Relaxed structures from a DFT study of CH3CHCHC(CH3)O adsorbed on Co/Si-terminated CoSi(100)

They can include metastable forms and reference structures, such as a clean host or a free molecule. Learned potentials proposed many of the starting structures, and made any amorphous part.

A slab (C5Co48H8OSi48), relaxed in rev-vdW-DF2 with the first 48 atoms held:
110
Lattice="12.4992 0 0 -3.1248 9.3744 0 0 0 25" pbc="T T F"
Co 0 2.219 6
Co 6.25 2.219 6
Co 3.125 5.344 6
Co 9.374 5.344 6
Co 0 8.469 6
Co 6.25 8.469 6
Si 0.983 0 6.055
Si 7.232 0 6.055
Si 4.107 3.125 6.055
Si 10.357 3.125 6.055
Si 0.983 6.25 6.055
Si 7.232 6.25 6.055
Si 4.687 0.58 6.874
Si 10.937 0.58 6.874
Co 2.468 1.562 6.929
Co 8.718 1.562 6.929
Si 1.562 3.704 6.874
Si 7.812 3.704 6.874
Co -0.657 4.687 6.929
Co 5.593 4.687 6.929
Si -1.562 6.829 6.874
Si 4.687 6.829 6.874
Co 2.468 7.812 6.929
Co 8.718 7.812 6.929
Co 4.687 2.468 8.21
Co 10.937 2.468 8.21
Co 1.562 5.593 8.21
Co 7.812 5.593 8.21
Co -1.562 8.718 8.21
Co 4.687 8.718 8.21
Si 0.58 1.562 8.264
Si 6.829 1.562 8.264
Si 3.704 4.687 8.264
Si 9.954 4.687 8.264
Si 0.58 7.812 8.264
Si 6.829 7.812 8.264
Co 5.344 0 9.139
Co 11.594 0 9.139
Si 3.125 0.983 9.084
Si 9.374 0.983 9.084
Co 2.219 3.125 9.139
Co 8.469 3.125 9.139
Si 0 4.107 9.084
Si 6.25 4.107 9.084
Co -0.906 6.25 9.139
Co 5.344 6.25 9.139
Si 3.125 7.232 9.084
Si 9.374 7.232 9.084
Co 0.019 2.222 10.422
Co 6.268 2.214 10.42
Co 3.13 5.332 10.429
Co 9.385 5.345 10.427
Co 0.013 8.479 10.43
Co 6.26 8.466 10.422
Si 0.986 0.006 10.495
Si 4.109 3.125 10.488
Si 10.359 3.131 10.484
Si 0.979 6.239 10.501
Si 7.231 6.252 10.494
Si 4.111 9.37 10.494
Si 4.715 0.561 11.296
Si 10.941 0.571 11.295
Co 8.738 1.539 11.306
Co 2.483 1.566 11.349
Si 1.576 3.686 11.339
Si 7.82 3.696 11.3
Co -0.649 4.663 11.317
Co 5.606 4.655 11.304
Si -1.564 6.833 11.294
Si 4.692 6.812 11.298
Co 2.485 7.77 11.31
Co 8.727 7.799 11.309
Co 4.754 2.468 12.591
Co 10.991 2.496 12.583
Co 1.569 5.562 12.622
Co 7.858 5.619 12.609
Co 4.735 8.727 12.609
Co -1.507 8.756 12.614
Si 0.609 1.569 12.783
Si 9.98 4.684 12.843
Si 6.873 1.539 12.851
Si 3.714 4.636 12.853
Si 0.624 7.777 12.854
Si 6.863 7.798 12.867
Si 3.272 0.894 13.448
Co 8.469 3.075 13.406
Co -0.935 6.239 13.381
Co 5.331 6.184 13.39
Co 2.242 9.298 13.393
Co 8.462 9.348 13.417
Si 9.47 0.953 13.454
Si 6.351 4.067 13.451
Si 3.219 7.155 13.462
Si 9.461 7.224 13.464
Co 2.292 3.006 13.608
Si 0.021 4.105 13.589
O -0.3 3.62 15.277
H 11.848 0.863 15.357
C 2.632 3.818 15.462
H 2.081 4.764 15.522
C 1.846 2.637 15.685
H 4.614 4.681 15.681
C 0.44 2.624 15.754
H 4.545 2.925 15.974
H 2.343 1.758 16.106
C 3.996 3.87 16.101
C -0.31 1.461 16.262
H 11.26 1.77 16.76
H 0.289 0.796 16.895
H 3.89 4.075 17.181

A slab (C5Co48H8OSi48), relaxed in rev-vdW-DF2 with the first 48 atoms held:
110
Lattice="12.4992 0 0 -3.1248 9.3744 0 0 0 25" pbc="T T F"
Co 0 2.219 6
Co 6.25 2.219 6
Co 3.125 5.344 6
Co 9.374 5.344 6
Co 0 8.469 6
Co 6.25 8.469 6
Si 0.983 0 6.055
Si 7.232 0 6.055
Si 4.107 3.125 6.055
Si 10.357 3.125 6.055
Si 0.983 6.25 6.055
Si 7.232 6.25 6.055
Si 4.687 0.58 6.874
Si 10.937 0.58 6.874
Co 2.468 1.562 6.929
Co 8.718 1.562 6.929
Si 1.562 3.704 6.874
Si 7.812 3.704 6.874
Co -0.657 4.687 6.929
Co 5.593 4.687 6.929
Si -1.562 6.829 6.874
Si 4.687 6.829 6.874
Co 2.468 7.812 6.929
Co 8.718 7.812 6.929
Co 4.687 2.468 8.21
Co 10.937 2.468 8.21
Co 1.562 5.593 8.21
Co 7.812 5.593 8.21
Co -1.562 8.718 8.21
Co 4.687 8.718 8.21
Si 0.58 1.562 8.264
Si 6.829 1.562 8.264
Si 3.704 4.687 8.264
Si 9.954 4.687 8.264
Si 0.58 7.812 8.264
Si 6.829 7.812 8.264
Co 5.344 0 9.139
Co 11.594 0 9.139
Si 3.125 0.983 9.084
Si 9.374 0.983 9.084
Co 2.219 3.125 9.139
Co 8.469 3.125 9.139
Si 0 4.107 9.084
Si 6.25 4.107 9.084
Co -0.906 6.25 9.139
Co 5.344 6.25 9.139
Si 3.125 7.232 9.084
Si 9.374 7.232 9.084
Co 0.008 2.216 10.426
Co 6.264 2.213 10.417
Co 9.388 5.343 10.423
Co 3.139 5.359 10.426
Co 0.014 8.473 10.422
Co 6.263 8.467 10.421
Si 0.986 0.004 10.501
Si 4.106 3.116 10.486
Si 10.356 3.12 10.496
Si 7.235 6.248 10.493
Si 0.989 6.258 10.492
Si 4.1 9.363 10.506
Si 4.694 0.568 11.319
Si 10.942 0.568 11.306
Co 2.474 1.543 11.319
Co 8.728 1.522 11.317
Si 1.566 3.706 11.291
Si 7.823 3.684 11.298
Co 5.614 4.646 11.298
Co -0.644 4.666 11.3
Si -1.561 6.829 11.297
Si 4.706 6.811 11.306
Co 8.735 7.787 11.309
Co 2.494 7.787 11.369
Co 4.712 2.476 12.585
Co 10.98 2.485 12.616
Co 1.613 5.622 12.598
Co 7.876 5.604 12.601
Co 4.724 8.7 12.617
Co -1.497 8.757 12.62
Si 3.74 4.685 12.845
Si 0.603 7.809 12.781
Si 6.864 7.798 12.849
Si 6.841 1.511 12.866
Si 0.614 1.55 12.855
Si 9.992 4.667 12.851
Co 2.2 3.111 13.374
Co 8.47 3.059 13.394
Si 6.357 4.024 13.443
Si 0.093 4.088 13.446
Co -0.91 6.206 13.39
Co 5.414 6.155 13.369
Co 8.468 9.323 13.411
Si 9.458 0.927 13.47
Si 9.487 7.204 13.464
Co 2.176 9.314 13.481
Si 3.201 1.014 13.633
Si 3.29 7.13 13.632
O 3.36 0.833 15.334
H 0.724 7.793 15.267
C 1.69 8.317 15.291
C 4.697 0.352 15.421
C 2.855 7.416 15.527
H 5.605 2.253 15.853
H 3.737 7.976 15.881
H 1.726 5.616 15.99
C 5.59 1.226 16.247
H 6.619 0.844 16.279
H 3.446 5.527 16.426
C 2.572 6.196 16.392
H 5.192 1.267 17.277
H 2.323 6.492 17.425

A slab (C5Co48H8OSi48), relaxed in rev-vdW-DF2 with the first 48 atoms held:
110
Lattice="12.4992 0 0 -3.1248 9.3744 0 0 0 25" pbc="T T F"
Co 0 2.219 6
Co 6.25 2.219 6
Co 3.125 5.344 6
Co 9.374 5.344 6
Co 0 8.469 6
Co 6.25 8.469 6
Si 0.983 0 6.055
Si 7.232 0 6.055
Si 4.107 3.125 6.055
Si 10.357 3.125 6.055
Si 0.983 6.25 6.055
Si 7.232 6.25 6.055
Si 4.687 0.58 6.874
Si 10.937 0.58 6.874
Co 2.468 1.562 6.929
Co 8.718 1.562 6.929
Si 1.562 3.704 6.874
Si 7.812 3.704 6.874
Co -0.657 4.687 6.929
Co 5.593 4.687 6.929
Si -1.562 6.829 6.874
Si 4.687 6.829 6.874
Co 2.468 7.812 6.929
Co 8.718 7.812 6.929
Co 4.687 2.468 8.21
Co 10.937 2.468 8.21
Co 1.562 5.593 8.21
Co 7.812 5.593 8.21
Co -1.562 8.718 8.21
Co 4.687 8.718 8.21
Si 0.58 1.562 8.264
Si 6.829 1.562 8.264
Si 3.704 4.687 8.264
Si 9.954 4.687 8.264
Si 0.58 7.812 8.264
Si 6.829 7.812 8.264
Co 5.344 0 9.139
Co 11.594 0 9.139
Si 3.125 0.983 9.084
Si 9.374 0.983 9.084
Co 2.219 3.125 9.139
Co 8.469 3.125 9.139
Si 0 4.107 9.084
Si 6.25 4.107 9.084
Co -0.906 6.25 9.139
Co 5.344 6.25 9.139
Si 3.125 7.232 9.084
Si 9.374 7.232 9.084
Co 0.019 2.222 10.422
Co 6.268 2.214 10.42
Co 3.13 5.332 10.429
Co 9.385 5.345 10.427
Co 0.013 8.479 10.43
Co 6.26 8.466 10.422
Si 0.986 0.006 10.495
Si 4.109 3.126 10.488
Si 10.359 3.131 10.484
Si 0.979 6.239 10.501
Si 7.231 6.252 10.494
Si 4.111 9.371 10.494
Si 4.714 0.561 11.296
Si 10.941 0.572 11.295
Co 8.738 1.539 11.306
Co 2.483 1.566 11.349
Si 1.576 3.686 11.339
Si 7.82 3.696 11.3
Co -0.649 4.663 11.317
Co 5.606 4.656 11.303
Si -1.564 6.833 11.294
Si 4.692 6.813 11.297
Co 2.485 7.77 11.31
Co 8.727 7.799 11.309
Co 4.754 2.469 12.591
Co 10.991 2.495 12.584
Co 1.569 5.563 12.621
Co 7.858 5.619 12.609
Co 4.735 8.727 12.609
Co -1.507 8.756 12.614
Si 0.61 1.57 12.784
Si 9.98 4.684 12.843
Si 6.873 1.539 12.851
Si 3.714 4.637 12.851
Si 0.624 7.777 12.855
Si 6.863 7.798 12.867
Si 3.271 0.896 13.449
Co 8.469 3.075 13.406
Co -0.934 6.239 13.381
Co 5.331 6.185 13.39
Co 2.242 9.299 13.394
Co 8.463 9.348 13.416
Si 9.471 0.953 13.454
Si 6.352 4.067 13.451
Si 3.219 7.156 13.461
Si 9.462 7.224 13.464
Co 2.293 3.008 13.607
Si 0.021 4.104 13.589
O -0.299 3.616 15.277
H 11.867 0.858 15.359
C 2.63 3.832 15.459
H 2.071 4.774 15.516
C 1.853 2.647 15.686
H 4.602 4.718 15.676
C 0.447 2.625 15.755
H 4.553 2.961 15.971
H 2.356 1.773 16.11
C 3.993 3.9 16.097
C -0.295 1.458 16.265
H 11.273 1.761 16.762
H 0.308 0.797 16.898
H 3.886 4.104 17.177

A slab (C5Co48H8OSi48), relaxed in rev-vdW-DF2 with the first 48 atoms held:
110
Lattice="12.4992 0 0 -3.1248 9.3744 0 0 0 25" pbc="T T F"
Co 0 2.219 6
Co 6.25 2.219 6
Co 3.125 5.344 6
Co 9.374 5.344 6
Co 0 8.469 6
Co 6.25 8.469 6
Si 0.983 0 6.055
Si 7.232 0 6.055
Si 4.107 3.125 6.055
Si 10.357 3.125 6.055
Si 0.983 6.25 6.055
Si 7.232 6.25 6.055
Si 4.687 0.58 6.874
Si 10.937 0.58 6.874
Co 2.468 1.562 6.929
Co 8.718 1.562 6.929
Si 1.562 3.704 6.874
Si 7.812 3.704 6.874
Co -0.657 4.687 6.929
Co 5.593 4.687 6.929
Si -1.562 6.829 6.874
Si 4.687 6.829 6.874
Co 2.468 7.812 6.929
Co 8.718 7.812 6.929
Co 4.687 2.468 8.21
Co 10.937 2.468 8.21
Co 1.562 5.593 8.21
Co 7.812 5.593 8.21
Co -1.562 8.718 8.21
Co 4.687 8.718 8.21
Si 0.58 1.562 8.264
Si 6.829 1.562 8.264
Si 3.704 4.687 8.264
Si 9.954 4.687 8.264
Si 0.58 7.812 8.264
Si 6.829 7.812 8.264
Co 5.344 0 9.139
Co 11.594 0 9.139
Si 3.125 0.983 9.084
Si 9.374 0.983 9.084
Co 2.219 3.125 9.139
Co 8.469 3.125 9.139
Si 0 4.107 9.084
Si 6.25 4.107 9.084
Co -0.906 6.25 9.139
Co 5.344 6.25 9.139
Si 3.125 7.232 9.084
Si 9.374 7.232 9.084
Co 0.04 2.235 10.414
Co 6.264 2.219 10.42
Co 3.136 5.333 10.424
Co 9.391 5.349 10.413
Co 0.013 8.454 10.427
Co 6.25 8.479 10.426
Si 0.99 0 10.479
Si 7.227 0.009 10.514
Si 4.114 3.116 10.502
Si 10.37 3.139 10.473
Si 0.979 6.234 10.521
Si 7.225 6.257 10.469
Si 4.706 0.557 11.303
Si 10.933 0.573 11.28
Co 2.501 1.518 11.307
Si 1.6 3.693 11.294
Si 7.815 3.697 11.313
Co 5.605 4.659 11.316
Si -1.556 6.825 11.324
Si 4.685 6.82 11.306
Co 2.479 7.768 11.322
Co 8.713 7.81 11.275
Co 8.699 1.586 11.35
Co -0.638 4.679 11.399
Co 11.007 2.449 12.523
Co 4.775 2.473 12.62
Co 7.834 5.62 12.56
Co -1.534 8.73 12.598
Co 4.728 8.741 12.632
Si 9.952 4.692 12.717
Co 1.591 5.572 12.66
Si 0.621 1.538 12.826
Si 6.851 7.806 12.838
Si 6.905 1.563 12.945
Si 3.743 4.667 12.86
Si 0.581 7.748 12.866
Co 2.274 3.036 13.376
Co 5.346 6.194 13.413
Si 9.357 7.254 13.42
Co 2.215 9.306 13.397
Co 8.437 9.355 13.406
Si 3.244 0.905 13.451
Si 9.468 0.973 13.464
Si 6.36 4.085 13.48
Si 3.214 7.176 13.479
Co 8.594 3.136 13.602
Si 0.172 3.947 13.551
Co -1.077 6.208 13.605
O -0.662 3.81 15.045
C 10.861 4.82 15.035
C 9.455 4.283 15.217
H -0.662 6.831 15.221
H 8.721 5.069 15.43
C 9.157 2.97 15.644
H 10.021 2.308 15.763
C -1.226 6.021 15.842
H -2.062 6.554 16.309
H 7.582 1.669 16.382
H 7.171 3.4 16.407
C 7.988 2.678 16.551
H -0.463 5.736 16.583
H 8.312 2.732 17.606

A slab (C5Co48H8OSi48), relaxed in rev-vdW-DF2 with the first 48 atoms held:
110
Lattice="12.4992 0 0 -3.1248 9.3744 0 0 0 25" pbc="T T F"
Co 0 2.219 6
Co 6.25 2.219 6
Co 3.125 5.344 6
Co 9.374 5.344 6
Co 0 8.469 6
Co 6.25 8.469 6
Si 0.983 0 6.055
Si 7.232 0 6.055
Si 4.107 3.125 6.055
Si 10.357 3.125 6.055
Si 0.983 6.25 6.055
Si 7.232 6.25 6.055
Si 4.687 0.58 6.874
Si 10.937 0.58 6.874
Co 2.468 1.562 6.929
Co 8.718 1.562 6.929
Si 1.562 3.704 6.874
Si 7.812 3.704 6.874
Co -0.657 4.687 6.929
Co 5.593 4.687 6.929
Si -1.562 6.829 6.874
Si 4.687 6.829 6.874
Co 2.468 7.812 6.929
Co 8.718 7.812 6.929
Co 4.687 2.468 8.21
Co 10.937 2.468 8.21
Co 1.562 5.593 8.21
Co 7.812 5.593 8.21
Co -1.562 8.718 8.21
Co 4.687 8.718 8.21
Si 0.58 1.562 8.264
Si 6.829 1.562 8.264
Si 3.704 4.687 8.264
Si 9.954 4.687 8.264
Si 0.58 7.812 8.264
Si 6.829 7.812 8.264
Co 5.344 0 9.139
Co 11.594 0 9.139
Si 3.125 0.983 9.084
Si 9.374 0.983 9.084
Co 2.219 3.125 9.139
Co 8.469 3.125 9.139
Si 0 4.107 9.084
Si 6.25 4.107 9.084
Co -0.906 6.25 9.139
Co 5.344 6.25 9.139
Si 3.125 7.232 9.084
Si 9.374 7.232 9.084
Co 0.009 2.216 10.423
Co 6.266 2.232 10.43
Co 9.392 5.337 10.421
Co 3.15 5.355 10.424
Co 0.01 8.469 10.426
Co 6.253 8.453 10.43
Si 0.98 0.004 10.491
Si 4.112 3.143 10.498
Si 10.36 3.121 10.496
Si 0.985 6.255 10.487
Si 7.233 6.251 10.488
Si 4.104 9.361 10.502
Si 4.682 0.595 11.282
Si 10.937 0.563 11.297
Co 8.732 1.517 11.309
Co 2.475 1.551 11.301
Si 1.567 3.7 11.292
Si 7.841 3.689 11.294
Co -0.633 4.663 11.307
Si -1.552 6.823 11.293
Co 2.474 7.796 11.314
Co 8.729 7.785 11.297
Co 5.602 4.702 11.365
Si 4.7 6.808 11.353
Co 4.738 2.512 12.609
Co 10.983 2.476 12.612
Co 1.632 5.621 12.585
Co 7.867 5.6 12.589
Co 4.69 8.666 12.634
Co -1.521 8.751 12.607
Si 3.756 4.712 12.843
Si 9.997 4.667 12.847
Si 0.598 7.82 12.84
Si 6.83 7.756 12.849
Si 6.88 1.528 12.856
Si 0.611 1.55 12.871
Co 5.301 0.016 13.365
Co 2.215 3.101 13.396
Co 8.495 3.054 13.39
Co -0.903 6.204 13.397
Si 9.482 7.192 13.423
Co 8.447 9.307 13.39
Si 9.459 0.908 13.46
Si 3.2 0.979 13.454
Si 6.4 3.988 13.456
Si 0.106 4.083 13.461
Si 3.076 7.27 13.577
Co 5.471 6.067 13.747
O 2.957 6.854 15.24
H 2.905 4.199 15.508
C 4.048 6.031 15.468
C 5.292 6.694 15.679
C 6.49 5.977 15.767
H 8.649 6.081 15.834
H 7.835 7.676 15.846
H 5.291 7.785 15.759
H 6.438 4.906 15.98
C 3.664 4.731 16.112
C 7.765 6.631 16.189
H 4.518 4.061 16.274
H 3.194 4.963 17.084
H 7.811 6.636 17.293
